Relaxed crystal structures

MgC2S2O6F6 (R-3), relaxed in r2SCAN+rVV10:
{"group": "R-3", "cell": {"a": 4.942, "c": 30.427}, "sites": [["Mg", "3a", 0, 0, 0], ["C", "6c", 0, 0, 0.2211], ["S", "6c", 0, 0, 0.2817], ["O", "18f", 0.0301, 0.4039, 0.3734], ["F", "18f", 0.0294, 0.2671, 0.2066]]}

Na2Mg(CO3)2 (R-3), relaxed in r2SCAN+rVV10:
{"group": "R-3", "cell": {"a": 4.913, "c": 16.115}, "sites": [["Na", "6c", 0, 0, 0.1971], ["Mg", "3a", 0, 0, 0], ["C", "6c", 0, 0, 0.4098], ["O", "18f", 0.0429, 0.449, 0.2555]]}

Ca2Mg(CO3)3 (P31c), relaxed in r2SCAN+rVV10:
{"group": "P31c", "cell": {"a": 4.831, "c": 16.477}, "sites": [["Ca", "2a", 0, 0, 0], ["Ca", "2b", "1/3", "2/3", 0.1818], ["Mg", "2b", "1/3", "2/3", 0.8394], ["C", "2a", 0, 0, 0.2667], ["C", "2b", "1/3", "2/3", 0.4116], ["C", "2b", "1/3", "2/3", 0.5939], ["O", "6c", 0.0391, 0.2834, 0.7656], ["O", "6c", 0.0508, 0.63, 0.4131], ["O", "6c", 0.0724, 0.6763, 0.5936]]}

Ca2Mg(CO3)3 (P-3c1), relaxed in r2SCAN+rVV10:
{"group": "P-3c1", "cell": {"a": 4.858, "c": 16.154}, "sites": [["Mg", "2b", 0, 0, 0], ["Ca", "4d", "1/3", "2/3", 0.1591], ["C", "2a", 0, 0, 0.25], ["C", "4d", "1/3", "2/3", 0.926], ["O", "6f", 0.2644, 0, 0.25], ["O", "12g", 0.6162, 0.708, 0.925]]}
